Relaxed structures from a DFT study of SiBrI3 adsorbed on Si-terminated tetragonal WSi2(112)

They can include metastable forms and reference structures, such as a clean host or a free molecule. Learned potentials proposed many of the starting structures, and made any amorphous part.

A slab (BrI3Si61W24), relaxed in rev-vdW-DF2 with the first 48 atoms held:
89
Lattice="12.8777 0 0 -3.2607 9.6582 0 0 0 27.5" pbc="T T F"
Si 3.079 3.092 6
Si 9.518 3.092 6
Si -0.154 6.311 6
Si 6.285 6.311 6
Si 3.051 9.531 6
Si 9.49 9.531 6
Si 5.51 2.3 6.67
Si 11.949 2.3 6.67
Si 2.276 5.519 6.67
Si 8.715 5.519 6.67
Si -0.957 8.739 6.67
Si 5.482 8.739 6.67
W 1.479 1.485 7.322
W 7.918 1.485 7.322
W 4.685 4.705 7.322
W 11.124 4.705 7.322
W 1.451 7.924 7.322
W 7.89 7.924 7.322
Si 3.887 0.671 7.973
Si 10.326 0.671 7.973
Si 0.654 3.89 7.973
Si 7.093 3.89 7.973
Si 3.86 7.109 7.973
Si 10.299 7.109 7.973
Si 3.085 3.098 8.643
Si 9.524 3.098 8.643
Si -0.148 6.317 8.643
Si 6.29 6.317 8.643
Si 3.057 9.537 8.643
Si 9.496 9.537 8.643
W 5.493 2.283 9.294
W 11.932 2.283 9.294
W 2.26 5.503 9.294
W 8.699 5.503 9.294
W -0.973 8.722 9.294
W 5.465 8.722 9.294
Si 1.462 1.468 9.946
Si 7.901 1.468 9.946
Si 4.668 4.688 9.946
Si 11.107 4.688 9.946
Si 1.435 7.907 9.946
Si 7.874 7.907 9.946
Si 3.893 0.676 10.616
Si 10.332 0.676 10.616
Si 0.66 3.896 10.616
Si 7.099 3.896 10.616
Si 3.866 7.115 10.616
Si 10.304 7.115 10.616
W 3.08 3.088 11.28
W 9.515 3.09 11.269
W -0.157 6.31 11.274
W 6.282 6.307 11.269
W 3.048 9.529 11.268
W 9.488 9.528 11.271
Si 5.507 2.295 11.888
Si 11.94 2.299 11.88
Si 2.267 5.525 11.861
Si 8.71 5.517 11.885
Si -0.962 8.737 11.885
Si 5.479 8.74 11.879
Si 4.685 4.676 12.746
Si 1.463 1.452 12.757
Si 7.904 1.455 12.764
Si 11.107 4.673 12.764
Si 1.439 7.897 12.764
Si 7.877 7.893 12.765
W 3.919 0.703 13.184
W 10.356 0.704 13.181
W 0.681 3.921 13.169
W 7.123 3.923 13.182
W 3.894 7.147 13.168
W 10.328 7.143 13.181
Si 3.077 3.038 13.897
Si 9.527 3.052 13.886
Si -0.145 6.26 13.893
Si 6.291 6.273 13.887
Si 3.063 9.487 13.885
Si 9.5 9.488 13.888
Si 2.512 5.409 14.344
Si -0.714 2.21 14.385
Si 5.712 2.21 14.405
Si 8.912 5.436 14.399
Si -0.746 8.642 14.394
Si 5.675 8.655 14.382
I 1.543 4.826 17.393
I 5.445 5.717 17.359
I 2.673 8.682 17.44
Si 3.256 6.426 18.233
Br 3.264 6.38 20.458

A slab (BrI3Si61W24), relaxed in rev-vdW-DF2 with the first 48 atoms held:
89
Lattice="12.8777 0 0 -3.2607 9.6582 0 0 0 27.5" pbc="T T F"
Si 3.079 3.092 6
Si 9.518 3.092 6
Si -0.154 6.311 6
Si 6.285 6.311 6
Si 3.051 9.531 6
Si 9.49 9.531 6
Si 5.51 2.3 6.67
Si 11.949 2.3 6.67
Si 2.276 5.519 6.67
Si 8.715 5.519 6.67
Si -0.957 8.739 6.67
Si 5.482 8.739 6.67
W 1.479 1.485 7.322
W 7.918 1.485 7.322
W 4.685 4.705 7.322
W 11.124 4.705 7.322
W 1.451 7.924 7.322
W 7.89 7.924 7.322
Si 3.887 0.671 7.973
Si 10.326 0.671 7.973
Si 0.654 3.89 7.973
Si 7.093 3.89 7.973
Si 3.86 7.109 7.973
Si 10.299 7.109 7.973
Si 3.085 3.098 8.643
Si 9.524 3.098 8.643
Si -0.148 6.317 8.643
Si 6.29 6.317 8.643
Si 3.057 9.537 8.643
Si 9.496 9.537 8.643
W 5.493 2.283 9.294
W 11.932 2.283 9.294
W 2.26 5.503 9.294
W 8.699 5.503 9.294
W -0.973 8.722 9.294
W 5.465 8.722 9.294
Si 1.462 1.468 9.946
Si 7.901 1.468 9.946
Si 4.668 4.688 9.946
Si 11.107 4.688 9.946
Si 1.435 7.907 9.946
Si 7.874 7.907 9.946
Si 3.893 0.676 10.616
Si 10.332 0.676 10.616
Si 0.66 3.896 10.616
Si 7.099 3.896 10.616
Si 3.866 7.115 10.616
Si 10.304 7.115 10.616
W 3.075 3.09 11.272
W 9.522 3.085 11.273
W -0.152 6.307 11.268
W 6.286 6.312 11.272
W 3.049 9.533 11.276
W 9.486 9.532 11.271
Si 5.497 2.301 11.855
Si 11.938 2.295 11.875
Si 2.268 5.521 11.861
Si 8.707 5.524 11.856
Si -0.96 8.738 11.872
Si 5.483 8.733 11.872
Si 7.907 1.458 12.741
Si 1.463 1.45 12.753
Si 4.671 4.68 12.764
Si 11.111 4.677 12.76
Si 1.439 7.887 12.774
Si 7.876 7.886 12.767
W 7.115 3.908 13.143
W 3.913 0.7 13.185
W 10.35 0.697 13.195
W 0.677 3.918 13.177
W 3.887 7.131 13.168
W 10.326 7.131 13.168
Si 3.078 3.041 13.879
Si 9.497 3.047 13.886
Si 6.274 6.225 13.93
Si -0.149 6.255 13.888
Si 3.048 9.477 13.888
Si 9.493 9.471 13.89
Si -0.732 2.219 14.361
Si 5.746 2.197 14.398
Si 2.497 5.402 14.439
Si 8.895 5.418 14.401
Si -0.774 8.649 14.352
Si 5.642 8.638 14.352
Si 5.84 5.16 16.891
I 2.521 5.419 16.991
I 8.682 5.358 17.029
I 5.662 2.384 17.079
Br 5.669 5.622 19.143

A slab (BrI3Si61W24), relaxed in rev-vdW-DF2 with the first 48 atoms held:
89
Lattice="12.8777 0 0 -3.2607 9.6582 0 0 0 27.5" pbc="T T F"
Si 3.079 3.092 6
Si 9.518 3.092 6
Si -0.154 6.311 6
Si 6.285 6.311 6
Si 3.051 9.531 6
Si 9.49 9.531 6
Si 5.51 2.3 6.67
Si 11.949 2.3 6.67
Si 2.276 5.519 6.67
Si 8.715 5.519 6.67
Si -0.957 8.739 6.67
Si 5.482 8.739 6.67
W 1.479 1.485 7.322
W 7.918 1.485 7.322
W 4.685 4.705 7.322
W 11.124 4.705 7.322
W 1.451 7.924 7.322
W 7.89 7.924 7.322
Si 3.887 0.671 7.973
Si 10.326 0.671 7.973
Si 0.654 3.89 7.973
Si 7.093 3.89 7.973
Si 3.86 7.109 7.973
Si 10.299 7.109 7.973
Si 3.085 3.098 8.643
Si 9.524 3.098 8.643
Si -0.148 6.317 8.643
Si 6.29 6.317 8.643
Si 3.057 9.537 8.643
Si 9.496 9.537 8.643
W 5.493 2.283 9.294
W 11.932 2.283 9.294
W 2.26 5.503 9.294
W 8.699 5.503 9.294
W -0.973 8.722 9.294
W 5.465 8.722 9.294
Si 1.462 1.468 9.946
Si 7.901 1.468 9.946
Si 4.668 4.688 9.946
Si 11.107 4.688 9.946
Si 1.435 7.907 9.946
Si 7.874 7.907 9.946
Si 3.893 0.676 10.616
Si 10.332 0.676 10.616
Si 0.66 3.896 10.616
Si 7.099 3.896 10.616
Si 3.866 7.115 10.616
Si 10.304 7.115 10.616
W 3.08 3.092 11.272
W 9.52 3.087 11.268
W -0.156 6.313 11.276
W 6.28 6.313 11.271
W 3.056 9.524 11.272
W 9.486 9.529 11.273
Si 5.502 2.304 11.857
Si 11.939 2.302 11.861
Si 2.277 5.514 11.872
Si 8.713 5.519 11.872
Si -0.969 8.74 11.855
Si 5.471 8.734 11.875
Si 1.441 7.897 12.742
Si 1.466 1.46 12.761
Si 7.905 1.458 12.761
Si 4.67 4.666 12.767
Si 11.111 4.668 12.775
Si 7.875 7.89 12.753
W 3.91 0.689 13.143
W 10.349 0.698 13.178
W 0.682 3.911 13.168
W 7.12 3.912 13.168
W 3.883 7.135 13.195
W 10.325 7.139 13.185
Si 3.068 3.005 13.929
Si 9.523 3.036 13.889
Si -0.157 6.257 13.889
Si 6.287 6.253 13.89
Si 3.03 9.487 13.886
Si 9.49 9.479 13.879
Si -0.708 2.181 14.438
Si 5.689 2.199 14.403
Si 2.44 5.417 14.351
Si 8.895 5.432 14.352
Si -0.72 8.636 14.399
Si 5.679 8.658 14.361
Si 2.625 1.942 16.89
I 5.482 2.14 17.026
I -0.681 2.2 16.989
I -0.805 8.82 17.079
Br 2.471 2.409 19.141

A slab (BrI3Si61W24), relaxed in rev-vdW-DF2 with the first 48 atoms held:
89
Lattice="12.8777 0 0 -3.2607 9.6582 0 0 0 27.5" pbc="T T F"
Si 3.079 3.092 6
Si 9.518 3.092 6
Si -0.154 6.311 6
Si 6.285 6.311 6
Si 3.051 9.531 6
Si 9.49 9.531 6
Si 5.51 2.3 6.67
Si 11.949 2.3 6.67
Si 2.276 5.519 6.67
Si 8.715 5.519 6.67
Si -0.957 8.739 6.67
Si 5.482 8.739 6.67
W 1.479 1.485 7.322
W 7.918 1.485 7.322
W 4.685 4.705 7.322
W 11.124 4.705 7.322
W 1.451 7.924 7.322
W 7.89 7.924 7.322
Si 3.887 0.671 7.973
Si 10.326 0.671 7.973
Si 0.654 3.89 7.973
Si 7.093 3.89 7.973
Si 3.86 7.109 7.973
Si 10.299 7.109 7.973
Si 3.085 3.098 8.643
Si 9.524 3.098 8.643
Si -0.148 6.317 8.643
Si 6.29 6.317 8.643
Si 3.057 9.537 8.643
Si 9.496 9.537 8.643
W 5.493 2.283 9.294
W 11.932 2.283 9.294
W 2.26 5.503 9.294
W 8.699 5.503 9.294
W -0.973 8.722 9.294
W 5.465 8.722 9.294
Si 1.462 1.468 9.946
Si 7.901 1.468 9.946
Si 4.668 4.688 9.946
Si 11.107 4.688 9.946
Si 1.435 7.907 9.946
Si 7.874 7.907 9.946
Si 3.893 0.676 10.616
Si 10.332 0.676 10.616
Si 0.66 3.896 10.616
Si 7.099 3.896 10.616
Si 3.866 7.115 10.616
Si 10.304 7.115 10.616
W 3.081 3.087 11.268
W 9.519 3.092 11.272
W -0.158 6.312 11.271
W 6.282 6.313 11.275
W 3.047 9.529 11.272
W 9.495 9.524 11.273
Si 5.501 2.302 11.86
Si 11.94 2.304 11.856
Si 2.274 5.519 11.872
Si 8.716 5.514 11.872
Si -0.968 8.733 11.875
Si 5.471 8.739 11.854
Si 7.879 7.896 12.744
Si 1.466 1.458 12.76
Si 7.904 1.46 12.763
Si 4.673 4.668 12.774
Si 11.109 4.666 12.767
Si 1.436 7.89 12.754
W 10.349 0.689 13.144
W 3.91 0.698 13.177
W 0.682 3.912 13.168
W 7.12 3.911 13.167
W 3.886 7.139 13.185
W 10.322 7.135 13.195
Si 3.084 3.036 13.888
Si 9.506 3.005 13.933
Si -0.152 6.252 13.889
Si 6.282 6.258 13.889
Si 3.051 9.482 13.879
Si 9.469 9.486 13.885
Si 5.724 2.188 14.44
Si 12.13 2.197 14.399
Si 2.457 5.433 14.352
Si 8.876 5.418 14.352
Si 5.713 8.64 14.397
Si -0.76 8.657 14.361
Si 9.089 1.948 16.883
I 11.92 2.131 17.03
I 5.742 2.207 16.987
I 5.633 8.832 17.079
Br 8.905 2.427 19.13

A slab (BrI3Si61W24), relaxed in rev-vdW-DF2 with the first 48 atoms held:
89
Lattice="12.8777 0 0 -3.2607 9.6582 0 0 0 27.5" pbc="T T F"
Si 3.079 3.092 6
Si 9.518 3.092 6
Si -0.154 6.311 6
Si 6.285 6.311 6
Si 3.051 9.531 6
Si 9.49 9.531 6
Si 5.51 2.3 6.67
Si 11.949 2.3 6.67
Si 2.276 5.519 6.67
Si 8.715 5.519 6.67
Si -0.957 8.739 6.67
Si 5.482 8.739 6.67
W 1.479 1.485 7.322
W 7.918 1.485 7.322
W 4.685 4.705 7.322
W 11.124 4.705 7.322
W 1.451 7.924 7.322
W 7.89 7.924 7.322
Si 3.887 0.671 7.973
Si 10.326 0.671 7.973
Si 0.654 3.89 7.973
Si 7.093 3.89 7.973
Si 3.86 7.109 7.973
Si 10.299 7.109 7.973
Si 3.085 3.098 8.643
Si 9.524 3.098 8.643
Si -0.148 6.317 8.643
Si 6.29 6.317 8.643
Si 3.057 9.537 8.643
Si 9.496 9.537 8.643
W 5.493 2.283 9.294
W 11.932 2.283 9.294
W 2.26 5.503 9.294
W 8.699 5.503 9.294
W -0.973 8.722 9.294
W 5.465 8.722 9.294
Si 1.462 1.468 9.946
Si 7.901 1.468 9.946
Si 4.668 4.688 9.946
Si 11.107 4.688 9.946
Si 1.435 7.907 9.946
Si 7.874 7.907 9.946
Si 3.893 0.676 10.616
Si 10.332 0.676 10.616
Si 0.66 3.896 10.616
Si 7.099 3.896 10.616
Si 3.866 7.115 10.616
Si 10.304 7.115 10.616
W 3.087 3.089 11.27
W 9.515 3.091 11.273
W -0.159 6.316 11.279
W 6.286 6.307 11.268
W 3.051 9.528 11.268
W 9.49 9.529 11.277
Si 5.508 2.297 11.872
Si 11.938 2.301 11.861
Si 2.273 5.521 11.854
Si 8.702 5.522 11.879
Si -0.963 8.735 11.859
Si 5.477 8.738 11.875
Si 11.117 4.668 12.742
Si 1.47 1.457 12.761
Si 7.899 1.45 12.756
Si 4.675 4.678 12.756
Si 1.435 7.892 12.773
Si 7.873 7.889 12.767
W 0.682 3.906 13.137
W 3.911 0.69 13.174
W 10.353 0.701 13.178
W 7.121 3.917 13.187
W 3.881 7.131 13.171
W 10.324 7.144 13.18
Si 3.058 3.043 13.888
Si 9.526 3.021 13.89
Si -0.177 6.224 13.928
Si 6.283 6.261 13.889
Si 3.05 9.476 13.887
Si 9.49 9.482 13.888
Si -0.668 2.184 14.426
Si 5.648 2.231 14.352
Si 2.418 5.44 14.392
Si 8.996 5.382 14.369
Si -0.748 8.627 14.422
Si 5.653 8.664 14.359
Si -0.58 5.548 16.848
I -0.77 2.432 16.982
I -0.783 8.504 17.016
I 2.161 5.489 17.086
Br -1.113 5.464 19.097
